Relaxed structures from a DFT study of SiI3 adsorbed on Si-terminated Mo3Si(110)

They can include metastable forms and reference structures, such as a clean host or a free molecule. Learned potentials proposed many of the starting structures, and made any amorphous part.

A slab (I3Mo48Si25), relaxed in rev-vdW-DF2 with the first 32 atoms held:
76
Lattice="11.9807 0 0 -3.9936 11.2955 0 0 0 22.5" pbc="T T F"
Si 5.99 0 6
Si 9.984 1.412 6
Si 1.997 2.824 6
Si 5.99 4.236 6
Si -1.997 5.648 6
Si 1.997 7.06 6
Si 5.99 8.472 6
Si -1.997 9.884 6
Mo 0.499 0.706 6.865
Mo 3.494 0.706 6.865
Mo -0.499 3.53 6.865
Mo 8.486 3.53 6.865
Mo 4.493 6.354 6.865
Mo 7.488 6.354 6.865
Mo 0.499 9.178 6.865
Mo 3.494 9.178 6.865
Mo 7.987 0.706 7.729
Mo 5.99 2.118 7.729
Mo 3.994 3.53 7.729
Mo 1.997 4.942 7.729
Mo 0 6.354 7.729
Mo -1.997 7.766 7.729
Mo 7.987 9.178 7.729
Mo 5.99 10.589 7.729
Mo 1.498 2.118 8.594
Mo 10.483 2.118 8.594
Mo 6.489 4.942 8.594
Mo 9.485 4.942 8.594
Mo 2.496 7.766 8.594
Mo 5.491 7.766 8.594
Mo -1.498 10.589 8.594
Mo 1.498 10.589 8.594
Si 0.001 0.018 9.442
Si 3.996 1.412 9.447
Si 8.001 2.844 9.435
Si -0.001 4.221 9.436
Si 4.01 5.655 9.442
Si 7.974 7.054 9.436
Si 0.005 8.478 9.425
Si 3.992 9.886 9.447
Mo 9.406 0.643 10.329
Mo 6.549 0.79 10.28
Mo 5.457 3.435 10.329
Mo 2.585 3.595 10.323
Mo 1.441 6.264 10.316
Mo -1.435 6.442 10.317
Mo -2.562 9.095 10.316
Mo 6.521 9.283 10.323
Mo 1.994 9.162 11.142
Mo -0.014 10.582 11.142
Mo 1.999 0.71 11.164
Mo 0.007 2.13 11.161
Mo 9.996 3.548 11.156
Mo 8 4.96 11.156
Mo 5.999 6.364 11.161
Mo 3.996 7.769 11.164
Mo 0.463 4.885 12.115
Mo 3.569 5.024 12.092
Mo 8.445 7.713 12.115
Mo -0.454 7.83 12.098
Mo 7.54 10.687 12.092
Mo 4.417 1.994 12.217
Mo 7.558 2.217 12.181
Mo 4.401 10.477 12.218
Si 6.021 0.043 12.581
Si 9.942 1.36 12.69
Si 2.043 2.91 12.693
Si 5.955 4.179 12.69
Si -1.951 5.713 12.695
Si 1.959 6.996 12.687
Si 6.056 8.545 12.694
Si -2.044 9.827 12.687
Si 7.279 1.825 14.599
I 4.657 1.723 15.159
I 4.064 10.614 15.159
I 8.238 3.179 16.473

A slab (I3Mo48Si25), relaxed in rev-vdW-DF2 with the first 32 atoms held:
76
Lattice="11.9807 0 0 -3.9936 11.2955 0 0 0 22.5" pbc="T T F"
Si 5.99 0 6
Si 9.984 1.412 6
Si 1.997 2.824 6
Si 5.99 4.236 6
Si -1.997 5.648 6
Si 1.997 7.06 6
Si 5.99 8.472 6
Si -1.997 9.884 6
Mo 0.499 0.706 6.865
Mo 3.494 0.706 6.865
Mo -0.499 3.53 6.865
Mo 8.486 3.53 6.865
Mo 4.493 6.354 6.865
Mo 7.488 6.354 6.865
Mo 0.499 9.178 6.865
Mo 3.494 9.178 6.865
Mo 7.987 0.706 7.729
Mo 5.99 2.118 7.729
Mo 3.994 3.53 7.729
Mo 1.997 4.942 7.729
Mo 0 6.354 7.729
Mo -1.997 7.766 7.729
Mo 7.987 9.178 7.729
Mo 5.99 10.589 7.729
Mo 1.498 2.118 8.594
Mo 10.483 2.118 8.594
Mo 6.489 4.942 8.594
Mo 9.485 4.942 8.594
Mo 2.496 7.766 8.594
Mo 5.491 7.766 8.594
Mo -1.498 10.589 8.594
Mo 1.498 10.589 8.594
Si 3.986 1.402 9.43
Si 7.997 2.837 9.437
Si -0.015 4.229 9.433
Si 4.002 5.662 9.437
Si 3.992 9.868 9.434
Si 7.986 7.059 9.45
Si -0.008 8.48 9.45
Si -3.983 11.291 9.45
Mo 9.44 0.608 10.306
Mo 6.544 0.794 10.313
Mo 5.434 3.45 10.316
Mo 2.56 3.611 10.313
Mo 1.42 6.28 10.306
Mo -1.464 6.456 10.32
Mo 6.574 9.244 10.32
Mo -2.558 9.091 10.361
Mo 0 2.118 11.144
Mo 9.979 3.528 11.15
Mo 3.993 7.761 11.15
Mo 1.996 9.178 11.144
Mo 2.001 0.726 11.152
Mo 7.984 4.939 11.161
Mo 5.988 6.351 11.161
Mo 0.017 10.601 11.152
Mo 4.448 2.056 12.098
Mo 7.516 2.176 12.111
Mo 0.451 4.852 12.064
Mo 3.539 4.989 12.111
Mo 4.423 10.515 12.064
Mo 8.364 7.593 12.241
Mo -0.362 7.875 12.19
Mo 7.544 10.757 12.19
Si 6.033 0.056 12.691
Si 9.893 1.384 12.663
Si 2.034 2.884 12.691
Si 5.947 4.176 12.694
Si -1.91 5.699 12.663
Si 1.999 6.965 12.663
Si 6.009 8.571 12.663
Si -2.017 9.856 12.652
I 0.131 8.062 15.021
Si -2.322 9.421 14.982
I 7.559 11.282 15.021
I 8.131 7.264 15.116
